Relaxed structures from a DFT study of the reaction O-BCl2* + NH3 → O-BCl(NH2)* + HCl (co-reactant's ligand exchange; following O-H* + BCl3 → O-BCl2* + HCl; the grafted B is bonded to one O of the surface) on α-cristobalite SiO2(101) with 4.9 single silanols per nm²

They can include metastable forms and reference structures, such as a clean host or a free molecule. Learned potentials proposed many of the starting structures, and made any amorphous part.

A slab (BCl2H18NO64Si32), relaxed in r2SCAN+rVV10 with the first 40 atoms held:
118
Lattice="12.8567 0 0 -2.0524 12.6918 0 0 0 22.5" pbc="T T F"
H 7.08 2.814 6
H 3.353 5.987 6
H -0.375 9.16 6
H 8.755 12.333 6
H 1.73 0.184 6.474
H 10.859 3.357 6.474
H 7.132 6.53 6.474
H 3.405 9.703 6.474
O 5.86 1.102 7.332
O 2.133 4.275 7.332
O 11.262 7.448 7.332
O 7.535 10.621 7.332
Si 6.589 2.542 7.355
Si 2.862 5.715 7.355
Si -0.866 8.888 7.355
Si 8.264 12.061 7.355
Si 2.254 0.295 7.843
O 9.267 0.518 7.774
Si 11.383 3.467 7.843
O 5.539 3.691 7.774
Si 7.656 6.64 7.843
O 1.812 6.864 7.774
Si 3.929 9.813 7.843
O 10.941 10.037 7.774
O 0 2.816 7.898
O 9.129 5.989 7.898
O 5.402 9.162 7.898
O 1.675 12.335 7.898
Si 5.232 0.017 8.345
O 2.383 1.84 8.29
Si 1.505 3.19 8.345
O 11.512 5.013 8.29
Si 10.634 6.363 8.345
O 7.785 8.186 8.29
Si 6.907 9.536 8.345
O 4.058 11.358 8.29
O 7.806 2.577 8.414
O 4.078 5.75 8.414
O 0.351 8.923 8.414
O 9.481 12.096 8.414
Si 9.104 1.719 8.849
Si 10.774 11.235 8.848
O 10.409 2.672 8.865
Si 5.381 4.895 8.851
O 6.682 5.849 8.863
Si 1.65 8.066 8.858
O 2.954 9.019 8.862
O -0.776 12.189 8.867
O 5.253 0.647 9.835
O 1.526 3.789 9.845
O 10.67 7.006 9.822
O 6.946 10.183 9.818
O 8.891 1.146 10.343
O 10.52 10.643 10.327
O 5.205 4.333 10.355
O 1.468 7.515 10.368
O 9.282 5.279 11.218
O 5.505 8.476 11.194
O 1.742 11.655 11.195
Si 4.59 0.372 11.281
O 0.07 2.147 11.309
Si 0.884 3.547 11.303
Si 10.017 6.722 11.263
Si 6.282 9.896 11.252
O -0.115 4.769 11.64
O 8.959 7.89 11.611
O 5.246 11.082 11.603
O 3.592 1.584 11.663
Si 11.041 10.799 11.849
Si 9.398 1.315 11.87
Si 5.705 4.538 11.882
Si 1.944 7.717 11.907
O -0.342 10.162 11.972
O 10.861 0.664 12.054
O 7.181 3.93 12.111
O 3.423 7.114 12.132
O 9.536 2.87 12.287
O 5.8 6.097 12.29
O 2.041 9.278 12.318
Si 1.162 10.632 12.319
O -1.681 12.357 12.257
O 5.753 0.349 12.414
Si 12.398 1.044 12.372
O 2.052 3.546 12.424
Si 8.733 4.268 12.367
O 11.177 6.762 12.388
Si 4.971 7.48 12.364
O 7.438 9.908 12.38
Si 8.742 9.025 12.749
Si 5.046 12.206 12.745
O 8.346 0.537 12.821
Si 3.408 2.74 12.786
O 4.671 3.74 12.827
Si -0.358 5.91 12.766
O 0.912 6.903 12.849
O 10.025 10.005 12.826
O 1.268 11.453 13.689
O 8.954 4.973 13.822
O 5.199 8.223 13.8
O -0.232 1.687 13.852
H 9.858 4.94 14.166
O -0.729 5.212 14.191
H 6.099 8.178 14.153
O 8.374 8.314 14.167
H 4.898 10.518 14.209
O 4.836 11.483 14.198
O 3.309 2.111 14.285
H 8.721 7.428 14.319
H -0.257 4.408 14.431
H 0.032 1.062 14.539
H 2.502 1.626 14.518
H 4.35 0.686 15.144
B 1.239 11.494 15.076
H 3.326 12.066 15.199
N 2.432 12.442 15.547
Cl -0.346 12.388 15.714
Cl 1.43 9.876 15.927
H 2.474 12.52 16.558

A slab (BCl2H18NO64Si32), relaxed in r2SCAN+rVV10 with the first 40 atoms held:
118
Lattice="12.8567 0 0 -2.0524 12.6918 0 0 0 22.5" pbc="T T F"
H 7.08 2.814 6
H 3.353 5.987 6
H -0.375 9.16 6
H 8.755 12.333 6
H 1.73 0.184 6.474
H 10.859 3.357 6.474
H 7.132 6.53 6.474
H 3.405 9.703 6.474
O 5.86 1.102 7.332
O 2.133 4.275 7.332
O 11.262 7.448 7.332
O 7.535 10.621 7.332
Si 6.589 2.542 7.355
Si 2.862 5.715 7.355
Si -0.866 8.888 7.355
Si 8.264 12.061 7.355
Si 2.254 0.295 7.843
O 9.267 0.518 7.774
Si 11.383 3.467 7.843
O 5.539 3.691 7.774
Si 7.656 6.64 7.843
O 1.812 6.864 7.774
Si 3.929 9.813 7.843
O 10.941 10.037 7.774
O 0 2.816 7.898
O 9.129 5.989 7.898
O 5.402 9.162 7.898
O 1.675 12.335 7.898
Si 5.232 0.017 8.345
O 2.383 1.84 8.29
Si 1.505 3.19 8.345
O 11.512 5.013 8.29
Si 10.634 6.363 8.345
O 7.785 8.186 8.29
Si 6.907 9.536 8.345
O 4.058 11.358 8.29
O 7.806 2.577 8.414
O 4.078 5.75 8.414
O 0.351 8.923 8.414
O 9.481 12.096 8.414
Si 9.109 1.722 8.845
Si 1.648 8.065 8.85
O 10.408 2.679 8.863
Si 5.378 4.89 8.855
O 6.679 5.849 8.864
O 2.954 9.017 8.867
Si 10.777 11.237 8.851
O -0.773 12.188 8.865
O 5.256 0.643 9.836
O 1.538 3.841 9.816
O 10.67 7.013 9.819
O 6.905 10.158 9.837
O 8.949 1.139 10.343
O 1.432 7.491 10.345
O 10.541 10.662 10.34
O 5.198 4.307 10.353
O 0.181 2.101 11.225
O 9.222 5.332 11.209
O 1.826 11.608 11.226
Si 4.625 0.353 11.294
Si 0.91 3.546 11.267
Si 10.014 6.743 11.262
O 5.529 8.482 11.322
Si 6.298 9.907 11.308
O -0.151 4.709 11.629
O 8.995 7.938 11.626
O 3.591 1.529 11.686
O 5.278 11.103 11.689
Si 9.481 1.37 11.853
Si 5.697 4.479 11.887
Si 1.935 7.636 11.873
O -0.291 10.166 11.947
Si 11.095 10.818 11.854
O 3.416 7.021 12.044
O 10.942 0.739 12.095
O 7.183 3.884 12.097
O 9.594 2.933 12.225
Si 8.722 4.287 12.347
O 5.796 6.041 12.291
O 2.062 9.186 12.329
Si 1.222 10.575 12.321
O -1.608 12.372 12.268
O 5.804 0.375 12.407
Si 12.497 1.075 12.366
O 2.092 3.593 12.364
O 11.18 6.733 12.382
Si 4.942 7.405 12.385
O 7.489 9.952 12.398
O 8.428 0.61 12.817
Si 3.375 2.701 12.789
O 4.68 3.66 12.839
Si -0.374 5.852 12.757
O 0.918 6.823 12.83
Si 8.791 9.067 12.77
O 10.081 10.036 12.84
Si 5.117 12.295 12.769
O 1.406 11.309 13.74
O -0.149 1.765 13.826
O 8.933 4.962 13.815
O 4.997 8.034 13.889
H 0.749 1.718 14.187
O 2.953 2.099 14.23
H 9.836 4.926 14.159
O -0.743 5.155 14.181
O 8.429 8.373 14.195
H 5.879 8.188 14.25
O 4.989 11.663 14.277
H -0.352 4.294 14.366
H 8.81 7.509 14.382
H 3.41 1.358 14.657
H 2.866 9.193 14.677
H 5.639 11.988 14.905
H 3.656 10.602 15.004
B 1.486 10.859 15.066
N 2.842 10.025 15.266
Cl 0.105 9.727 15.568
H 2.944 9.726 16.231
Cl 1.652 12.326 16.23

A slab (BCl2H18NO64Si32), relaxed in r2SCAN+rVV10 with the first 40 atoms held:
118
Lattice="12.8567 0 0 -2.0524 12.6918 0 0 0 22.5" pbc="T T F"
H 7.08 2.814 6
H 3.353 5.987 6
H -0.375 9.16 6
H 8.755 12.333 6
H 1.73 0.184 6.474
H 10.859 3.357 6.474
H 7.132 6.53 6.474
H 3.405 9.703 6.474
O 5.86 1.102 7.332
O 2.133 4.275 7.332
O 11.262 7.448 7.332
O 7.535 10.621 7.332
Si 6.589 2.542 7.355
Si 2.862 5.715 7.355
Si -0.866 8.888 7.355
Si 8.264 12.061 7.355
Si 2.254 0.295 7.843
O 9.267 0.518 7.774
Si 11.383 3.467 7.843
O 5.539 3.691 7.774
Si 7.656 6.64 7.843
O 1.812 6.864 7.774
Si 3.929 9.813 7.843
O 10.941 10.037 7.774
O 0 2.816 7.898
O 9.129 5.989 7.898
O 5.402 9.162 7.898
O 1.675 12.335 7.898
Si 5.232 0.017 8.345
O 2.383 1.84 8.29
Si 1.505 3.19 8.345
O 11.512 5.013 8.29
Si 10.634 6.363 8.345
O 7.785 8.186 8.29
Si 6.907 9.536 8.345
O 4.058 11.358 8.29
O 7.806 2.577 8.414
O 4.078 5.75 8.414
O 0.351 8.923 8.414
O 9.481 12.096 8.414
Si 1.648 8.063 8.844
Si 10.775 11.239 8.839
Si 9.108 1.719 8.852
O 10.407 2.679 8.861
Si 5.377 4.89 8.855
O 6.679 5.847 8.864
O 2.95 9.019 8.868
O -0.772 12.186 8.867
O 5.281 0.663 9.826
O 1.549 3.841 9.819
O 10.661 7.005 9.827
O 6.911 10.154 9.838
O 8.957 1.13 10.345
O 5.181 4.31 10.35
O 1.435 7.462 10.33
O 10.533 10.651 10.323
O 1.848 11.674 11.244
Si 4.679 0.405 11.296
O 0.178 2.145 11.253
Si 0.939 3.571 11.281
O 9.272 5.342 11.289
Si 10.039 6.762 11.295
Si 6.334 9.926 11.33
O 5.548 8.509 11.363
O 3.636 1.579 11.671
O -0.08 4.771 11.65
O 9.037 7.965 11.67
O 5.321 11.122 11.713
Si 1.993 7.653 11.831
Si -1.72 10.838 11.803
Si 9.489 1.347 11.863
Si 5.726 4.487 11.868
O -0.253 10.156 11.88
O 7.2 3.854 12.017
O 3.453 7.006 11.999
O 10.965 0.719 12.073
O 9.617 2.916 12.217
O 2.13 9.217 12.217
O -1.554 12.39 12.204
O 5.848 6.047 12.263
Si 1.262 10.579 12.258
O 5.838 0.404 12.415
Si 12.51 1.074 12.358
O 2.119 3.61 12.381
Si 8.723 4.254 12.365
O 11.238 6.785 12.387
Si 4.978 7.396 12.397
O 7.557 9.966 12.388
O 8.454 0.594 12.837
Si 3.417 2.734 12.788
Si -0.317 5.911 12.766
Si 8.862 9.113 12.806
Si 5.134 12.288 12.834
O 4.711 3.698 12.853
O 0.945 6.942 12.856
O 10.188 10.058 12.858
O -0.135 1.703 13.842
O 1.307 11.183 13.755
O 8.795 4.859 13.864
O 5.14 7.901 13.927
H 0.757 1.637 14.211
O 3.008 2.096 14.224
H 9.662 5.022 14.248
O -0.63 5.267 14.223
H 4.52 8.542 14.292
O 8.742 8.505 14.298
H 0.357 8.599 14.336
O 5.02 11.705 14.329
H -0.257 4.405 14.43
H 7.923 8.063 14.537
H 3.502 1.362 14.601
H -0.871 9.684 14.56
H 4.217 11.271 14.642
N 0.032 9.372 14.925
B 1.115 10.584 15
Cl 2.692 9.729 15.635
H -0.126 8.998 15.858
Cl 0.47 11.775 16.248

A slab (BCl2H18NO64Si32), relaxed in r2SCAN+rVV10 with the first 40 atoms held:
118
Lattice="12.8567 0 0 -2.0524 12.6918 0 0 0 22.5" pbc="T T F"
H 7.08 2.814 6
H 3.353 5.987 6
H -0.375 9.16 6
H 8.755 12.333 6
H 1.73 0.184 6.474
H 10.859 3.357 6.474
H 7.132 6.53 6.474
H 3.405 9.703 6.474
O 5.86 1.102 7.332
O 2.133 4.275 7.332
O 11.262 7.448 7.332
O 7.535 10.621 7.332
Si 6.589 2.542 7.355
Si 2.862 5.715 7.355
Si -0.866 8.888 7.355
Si 8.264 12.061 7.355
Si 2.254 0.294 7.843
O 9.266 0.518 7.774
Si 11.383 3.467 7.843
O 5.539 3.691 7.774
Si 7.656 6.64 7.843
O 1.812 6.864 7.774
Si 3.929 9.813 7.843
O 10.942 10.037 7.774
O 0 2.816 7.898
O 9.129 5.989 7.898
O 5.402 9.162 7.898
O 1.675 12.335 7.898
Si 5.232 0.017 8.345
O 2.383 1.84 8.29
Si 1.505 3.19 8.345
O 11.512 5.013 8.29
Si 10.634 6.363 8.345
O 7.785 8.186 8.29
Si 6.907 9.536 8.345
O 4.058 11.358 8.29
O 7.806 2.577 8.414
O 4.078 5.75 8.414
O 0.351 8.923 8.414
O 9.48 12.096 8.414
Si 9.104 1.718 8.848
Si 10.774 11.236 8.847
O 10.408 2.673 8.865
Si 5.38 4.894 8.852
O 6.682 5.849 8.863
Si 1.651 8.067 8.858
O 2.954 9.02 8.862
O -0.777 12.19 8.867
O 5.257 0.655 9.831
O 1.523 3.794 9.843
O 10.661 7.003 9.825
O 6.944 10.186 9.817
O 8.898 1.13 10.337
O 10.526 10.637 10.323
O 5.206 4.33 10.356
O 1.472 7.515 10.367
O 9.276 5.295 11.246
O 5.522 8.475 11.201
O 1.752 11.662 11.189
Si 4.597 0.38 11.278
O 0.064 2.168 11.32
Si 0.886 3.563 11.305
Si 10.017 6.734 11.275
Si 6.286 9.9 11.254
O -0.105 4.791 11.644
O 8.971 7.911 11.632
O 5.243 11.08 11.609
O 3.594 1.589 11.66
Si 11.06 10.808 11.838
Si 9.41 1.307 11.861
Si 5.713 4.531 11.882
Si 1.958 7.723 11.902
O -0.327 10.164 11.964
O 10.873 0.656 12.052
O 7.185 3.916 12.108
O 3.435 7.113 12.124
O -1.654 12.37 12.225
O 9.551 2.865 12.258
O 5.81 6.09 12.288
O 2.062 9.285 12.304
Si 1.178 10.636 12.312
O 5.762 0.36 12.409
Si 12.409 1.045 12.369
O 2.059 3.559 12.42
Si 8.737 4.255 12.374
O 11.184 6.776 12.394
Si 4.984 7.473 12.365
O 7.445 9.928 12.379
Si 5.05 12.213 12.744
O 8.356 0.535 12.817
Si 3.41 2.744 12.784
O 4.678 3.736 12.832
Si -0.347 5.931 12.771
Si 8.754 9.058 12.757
O 10.041 10.033 12.827
O 0.925 6.921 12.852
O 1.284 11.453 13.683
O 8.953 4.913 13.847
O 5.204 8.21 13.805
O -0.213 1.663 13.857
H 9.857 4.883 14.188
O -0.714 5.245 14.202
H 6.1 8.159 14.167
O 8.377 8.387 14.19
H 4.895 10.537 14.223
O 4.835 11.502 14.202
O 3.292 2.11 14.281
H 0.023 1.021 14.539
H 2.475 1.638 14.497
H -0.172 4.512 14.505
H 8.856 7.6 14.464
B 1.254 11.483 15.071
H 4.326 0.695 15.151
H 3.328 12.093 15.195
N 2.428 12.45 15.548
Cl -0.348 12.332 15.716
Cl 1.488 9.86 15.907
H 2.469 12.522 16.559

A slab (BClH17NO64Si32), relaxed in r2SCAN+rVV10 with the first 40 atoms held:
116
Lattice="12.8567 0 0 -2.0524 12.6918 0 0 0 22.5" pbc="T T F"
H 7.08 2.814 6
H 3.353 5.987 6
H -0.375 9.16 6
H 8.755 12.333 6
H 1.73 0.184 6.474
H 10.859 3.357 6.474
H 7.132 6.53 6.474
H 3.405 9.703 6.474
O 5.86 1.102 7.332
O 2.133 4.275 7.332
O 11.262 7.448 7.332
O 7.535 10.621 7.332
Si 6.589 2.542 7.355
Si 2.862 5.715 7.355
Si -0.866 8.888 7.355
Si 8.264 12.061 7.355
Si 2.254 0.295 7.843
O 9.267 0.518 7.774
Si 11.383 3.467 7.843
O 5.539 3.691 7.774
Si 7.656 6.64 7.843
O 1.812 6.864 7.774
Si 3.929 9.813 7.843
O 10.941 10.037 7.774
O 0 2.816 7.898
O 9.129 5.989 7.898
O 5.402 9.162 7.898
O 1.675 12.335 7.898
Si 5.232 0.017 8.345
O 2.383 1.84 8.29
Si 1.505 3.19 8.345
O 11.512 5.013 8.29
Si 10.634 6.363 8.345
O 7.785 8.186 8.29
Si 6.907 9.536 8.345
O 4.058 11.358 8.29
O 7.806 2.577 8.414
O 4.078 5.75 8.414
O 0.351 8.923 8.414
O 9.481 12.096 8.414
Si 9.107 1.721 8.85
O 10.408 2.676 8.864
Si 5.379 4.894 8.852
O 6.681 5.849 8.862
Si 1.649 8.062 8.851
O 2.95 9.022 8.864
Si 10.777 11.237 8.852
O -0.773 12.189 8.865
O 5.234 0.63 9.842
O 1.533 3.825 9.825
O 10.671 7.011 9.819
O 6.926 10.185 9.821
O 1.459 7.465 10.341
O 10.551 10.667 10.346
O 8.916 1.155 10.35
O 5.201 4.33 10.355
O 9.229 5.328 11.213
O 5.461 8.52 11.214
Si 4.597 0.415 11.309
O 0.118 2.136 11.251
Si 0.878 3.567 11.271
Si 10.004 6.75 11.257
Si 6.26 9.928 11.263
O 1.724 11.706 11.318
O -0.163 4.758 11.6
O 8.974 7.945 11.594
O 5.249 11.132 11.627
O 3.609 1.639 11.67
Si 9.414 1.362 11.878
Si 5.692 4.553 11.883
Si 1.936 7.666 11.875
Si 11.043 10.842 11.878
O 10.884 0.74 12.096
O 7.161 3.935 12.126
O 3.415 7.073 12.118
O -0.346 10.195 12.054
O 2.04 9.236 12.239
O 9.538 2.925 12.266
O 5.815 6.121 12.255
O -1.663 12.4 12.281
O 5.772 0.412 12.421
Si 12.429 1.099 12.378
O 2.04 3.618 12.392
Si 8.709 4.304 12.364
O 11.161 6.763 12.388
Si 4.953 7.482 12.359
O 7.421 9.925 12.387
Si 1.183 10.591 12.357
Si -0.383 5.885 12.744
Si 8.736 9.058 12.748
O 8.362 0.591 12.831
Si 3.372 2.792 12.792
O 4.644 3.79 12.844
O 0.895 6.875 12.828
O 10.004 10.058 12.839
Si 5.059 12.263 12.772
O -0.235 1.789 13.841
O 8.933 5.011 13.818
O 5.152 8.191 13.815
O 1.418 11.156 13.846
O 3.038 2.163 14.243
H 9.835 4.963 14.165
O -0.734 5.165 14.162
H 6.053 8.174 14.166
O 8.387 8.32 14.156
O 4.858 11.576 14.233
H 0.589 1.59 14.303
H -0.364 4.288 14.314
H 8.708 7.419 14.274
H 4.857 10.612 14.264
H 3.646 1.536 14.671
B 1.166 11.843 14.975
H 3.157 12.37 15.339
Cl -0.492 11.922 15.628
N 2.2 12.549 15.62
H 4.144 0.208 16.556

A slab (BClH17NO64Si32), relaxed in r2SCAN+rVV10 with the first 40 atoms held:
116
Lattice="12.8567 0 0 -2.0524 12.6918 0 0 0 22.5" pbc="T T F"
H 7.08 2.814 6
H 3.353 5.987 6
H -0.375 9.16 6
H 8.755 12.333 6
H 1.73 0.184 6.474
H 10.859 3.357 6.474
H 7.132 6.53 6.474
H 3.405 9.703 6.474
O 5.86 1.102 7.332
O 2.133 4.275 7.332
O 11.262 7.448 7.332
O 7.535 10.621 7.332
Si 6.589 2.542 7.355
Si 2.862 5.715 7.355
Si -0.866 8.888 7.355
Si 8.264 12.061 7.355
Si 2.254 0.295 7.843
O 9.267 0.518 7.774
Si 11.383 3.467 7.843
O 5.539 3.691 7.774
Si 7.656 6.64 7.843
O 1.812 6.864 7.774
Si 3.929 9.813 7.843
O 10.941 10.037 7.774
O 0 2.816 7.898
O 9.129 5.989 7.898
O 5.402 9.162 7.898
O 1.675 12.335 7.898
Si 5.232 0.017 8.345
O 2.383 1.84 8.29
Si 1.505 3.19 8.345
O 11.512 5.013 8.29
Si 10.634 6.363 8.345
O 7.785 8.186 8.29
Si 6.907 9.536 8.345
O 4.058 11.358 8.29
O 7.806 2.577 8.414
O 4.078 5.75 8.414
O 0.351 8.923 8.414
O 9.481 12.096 8.414
Si 9.109 1.722 8.849
Si 1.646 8.064 8.848
O 10.409 2.679 8.862
Si 5.378 4.891 8.854
O 6.679 5.848 8.863
O 2.952 9.017 8.867
Si 10.778 11.238 8.851
O -0.772 12.189 8.865
O 5.245 0.633 9.84
O 1.542 3.843 9.815
O 10.678 7.017 9.816
O 6.909 10.15 9.84
O 1.415 7.484 10.338
O 10.559 10.668 10.345
O 8.947 1.154 10.35
O 5.196 4.309 10.351
O 0.16 2.116 11.216
O 9.206 5.352 11.197
Si 4.628 0.385 11.31
Si 0.894 3.558 11.257
Si 10.007 6.758 11.253
O 5.491 8.524 11.346
Si 6.294 9.93 11.315
O 1.819 11.641 11.304
O -0.164 4.727 11.604
O 8.998 7.962 11.602
O 3.592 1.569 11.675
O 5.309 11.157 11.673
Si 9.456 1.394 11.87
Si 5.69 4.512 11.883
Si 1.927 7.627 11.862
Si 11.081 10.843 11.867
O 3.401 6.999 12.018
O -0.302 10.199 12.013
O 10.92 0.766 12.116
O 7.17 3.908 12.108
O 9.582 2.963 12.23
Si 8.709 4.315 12.344
O 5.794 6.076 12.266
O 2.053 9.181 12.306
O -1.63 12.398 12.276
O 5.804 0.427 12.419
Si 12.475 1.102 12.367
O 2.064 3.607 12.368
O 11.168 6.742 12.381
Si 4.913 7.425 12.39
O 7.481 9.942 12.411
Si 1.225 10.565 12.354
Si -0.387 5.855 12.746
O 8.396 0.656 12.833
Si 3.368 2.74 12.778
O 4.661 3.709 12.84
O 0.901 6.833 12.83
Si 8.79 9.065 12.773
O 10.065 10.06 12.847
Si 5.107 12.308 12.79
O -0.152 1.808 13.819
O 8.921 5.016 13.803
O 1.363 11.228 13.83
O 4.906 8.005 13.904
H 0.754 1.774 14.162
O 2.957 2.122 14.221
H 9.82 4.971 14.157
O -0.746 5.14 14.163
O 8.503 8.335 14.191
H 5.708 8.411 14.248
O 4.957 11.568 14.221
H -0.399 4.252 14.308
H 8.692 7.392 14.254
H 3.489 1.439 14.65
H 2.631 8.989 14.791
B 2.01 10.985 14.997
H 4.716 12.089 14.991
N 2.513 9.765 15.422
Cl 2.201 12.411 16.099
H 3.045 9.676 16.269

A slab (BClH17NO64Si32), relaxed in r2SCAN+rVV10 with the first 40 atoms held:
116
Lattice="12.8567 0 0 -2.0524 12.6918 0 0 0 22.5" pbc="T T F"
H 7.08 2.814 6
H 3.353 5.987 6
H -0.375 9.16 6
H 8.755 12.333 6
H 1.73 0.184 6.474
H 10.859 3.357 6.474
H 7.132 6.53 6.474
H 3.405 9.703 6.474
O 5.86 1.102 7.332
O 2.133 4.275 7.332
O 11.262 7.448 7.332
O 7.535 10.621 7.332
Si 6.589 2.542 7.355
Si 2.862 5.715 7.355
Si -0.866 8.888 7.355
Si 8.264 12.061 7.355
Si 2.254 0.295 7.843
O 9.267 0.518 7.774
Si 11.383 3.467 7.843
O 5.539 3.691 7.774
Si 7.656 6.64 7.843
O 1.812 6.864 7.774
Si 3.929 9.813 7.843
O 10.941 10.037 7.774
O 0 2.816 7.898
O 9.129 5.989 7.898
O 5.402 9.162 7.898
O 1.675 12.335 7.898
Si 5.232 0.017 8.345
O 2.383 1.84 8.29
Si 1.505 3.19 8.345
O 11.512 5.013 8.29
Si 10.634 6.363 8.345
O 7.785 8.186 8.29
Si 6.907 9.536 8.345
O 4.058 11.358 8.29
O 7.806 2.577 8.414
O 4.078 5.75 8.414
O 0.351 8.923 8.414
O 9.481 12.096 8.414
Si 9.109 1.722 8.847
Si 1.644 8.062 8.846
Si 10.78 11.238 8.848
O 10.408 2.677 8.864
Si 5.378 4.893 8.854
O 6.68 5.848 8.863
O 2.951 9.016 8.867
O -0.772 12.191 8.864
O 5.249 0.622 9.848
O 1.551 3.843 9.814
O 10.657 7.011 9.822
O 6.931 10.15 9.84
O 8.936 1.141 10.344
O 1.391 7.469 10.324
O 10.579 10.662 10.341
O 5.195 4.329 10.357
O 0.165 2.117 11.207
O 9.247 5.328 11.242
Si 4.629 0.362 11.315
Si 0.908 3.554 11.259
Si 10.023 6.749 11.279
O 5.488 8.493 11.28
Si 6.307 9.89 11.303
O 1.805 11.627 11.302
O -0.15 4.719 11.611
O 3.614 1.553 11.704
O 9.004 7.942 11.651
O 5.302 11.103 11.674
Si 1.941 7.602 11.836
Si 9.471 1.357 11.857
Si 5.704 4.512 11.885
O 3.417 6.965 11.931
Si -1.753 10.844 11.861
O -0.293 10.17 12.029
O 10.94 0.73 12.071
O 7.179 3.89 12.078
O 9.578 2.917 12.243
O -1.583 12.404 12.247
Si 12.488 1.089 12.345
O 5.812 6.07 12.307
Si 4.915 7.409 12.346
O 2.089 9.159 12.261
Si 1.242 10.527 12.347
O 5.805 0.364 12.433
O 2.078 3.589 12.369
Si 8.717 4.28 12.363
O 11.207 6.748 12.38
O 7.467 9.89 12.427
O 8.435 0.576 12.825
Si 3.386 2.74 12.794
O 4.679 3.708 12.841
Si -0.361 5.85 12.753
O 0.937 6.816 12.829
Si 8.819 9.071 12.804
O 10.058 10.106 12.836
Si 5.117 12.269 12.779
O -0.179 1.787 13.806
O 8.862 4.936 13.841
O 1.487 11.108 13.831
O 5.01 8.005 13.853
H 4.556 8.832 14.037
H 0.683 1.663 14.228
O 3.013 2.141 14.25
H 9.759 5.041 14.185
O -0.711 5.137 14.172
H -0.399 4.232 14.294
O 8.719 8.425 14.28
O 4.904 11.636 14.274
H 8.219 7.611 14.384
H 3.593 1.493 14.687
H 5.709 11.408 14.748
B 1.173 11.781 14.953
H 3.131 12.395 15.358
Cl -0.497 11.793 15.568
N 2.162 12.533 15.619
H 4.073 0.184 16.554

A slab (BClH17NO64Si32), relaxed in r2SCAN+rVV10 with the first 40 atoms held:
116
Lattice="12.8567 0 0 -2.0524 12.6918 0 0 0 22.5" pbc="T T F"
H 7.08 2.814 6
H 3.353 5.987 6
H -0.375 9.16 6
H 8.755 12.333 6
H 1.73 0.184 6.474
H 10.859 3.357 6.474
H 7.132 6.53 6.474
H 3.405 9.703 6.474
O 5.86 1.102 7.332
O 2.133 4.275 7.332
O 11.262 7.448 7.332
O 7.535 10.621 7.332
Si 6.589 2.542 7.355
Si 2.862 5.715 7.355
Si -0.866 8.888 7.355
Si 8.264 12.061 7.355
Si 2.254 0.294 7.843
O 9.266 0.518 7.774
Si 11.383 3.467 7.843
O 5.539 3.691 7.774
Si 7.656 6.64 7.843
O 1.812 6.864 7.774
Si 3.929 9.813 7.843
O 10.942 10.037 7.774
O 0 2.816 7.898
O 9.129 5.989 7.898
O 5.402 9.162 7.898
O 1.675 12.335 7.898
Si 5.232 0.017 8.345
O 2.383 1.84 8.29
Si 1.505 3.19 8.345
O 11.512 5.013 8.29
Si 10.634 6.363 8.345
O 7.785 8.186 8.29
Si 6.907 9.536 8.345
O 4.058 11.358 8.29
O 7.806 2.577 8.414
O 4.078 5.75 8.414
O 0.351 8.923 8.414
O 9.48 12.096 8.414
Si 9.105 1.719 8.85
O 10.408 2.673 8.864
Si 5.38 4.894 8.851
O 6.681 5.851 8.863
Si 1.65 8.064 8.851
O 2.951 9.022 8.865
Si 10.776 11.237 8.851
O -0.774 12.189 8.866
O 5.238 0.634 9.841
O 1.532 3.814 9.831
O 10.67 7.011 9.821
O 6.929 10.19 9.819
O 8.902 1.143 10.343
O 1.464 7.471 10.342
O 10.551 10.66 10.341
O 5.207 4.327 10.353
O 9.25 5.321 11.229
O 5.479 8.516 11.211
Si 4.605 0.419 11.309
O 0.109 2.151 11.284
Si 0.888 3.57 11.287
Si 10.013 6.748 11.265
Si 6.269 9.929 11.261
O 1.731 11.711 11.313
O -0.138 4.774 11.613
O 8.98 7.938 11.61
O 5.25 11.124 11.63
O 3.618 1.641 11.673
Si 9.419 1.342 11.864
Si 5.708 4.55 11.878
Si 1.953 7.676 11.872
Si 11.055 10.836 11.869
O -0.334 10.186 12.035
O 10.886 0.704 12.052
O 7.176 3.927 12.117
O 3.431 7.077 12.108
O 5.832 6.119 12.249
O 2.061 9.247 12.235
O 9.554 2.903 12.252
Si 1.191 10.594 12.348
O -1.649 12.394 12.267
O 5.781 0.413 12.421
Si 12.422 1.08 12.377
O 2.056 3.618 12.402
Si 8.726 4.284 12.366
O 11.176 6.772 12.39
Si 4.971 7.478 12.354
O 7.434 9.932 12.381
O 8.373 0.576 12.829
Si 3.39 2.792 12.799
O 4.66 3.793 12.84
Si -0.364 5.905 12.752
O 0.913 6.895 12.833
Si 8.745 9.065 12.751
O 10.02 10.056 12.836
Si 5.064 12.257 12.773
O 8.95 4.964 13.831
O 5.168 8.186 13.812
O 1.408 11.165 13.839
O -0.268 1.735 13.855
H 9.852 4.914 14.176
O -0.718 5.202 14.177
H 6.069 8.162 14.165
O 8.383 8.354 14.171
O 4.856 11.571 14.234
O 3.087 2.172 14.258
H 8.769 7.49 14.348
H 4.879 10.607 14.267
H 0.428 1.366 14.411
H -0.265 4.379 14.392
H 3.704 1.549 14.675
B 1.165 11.848 14.969
H 3.163 12.327 15.365
Cl -0.503 11.959 15.61
N 2.205 12.514 15.64
H 4.143 0.181 16.572
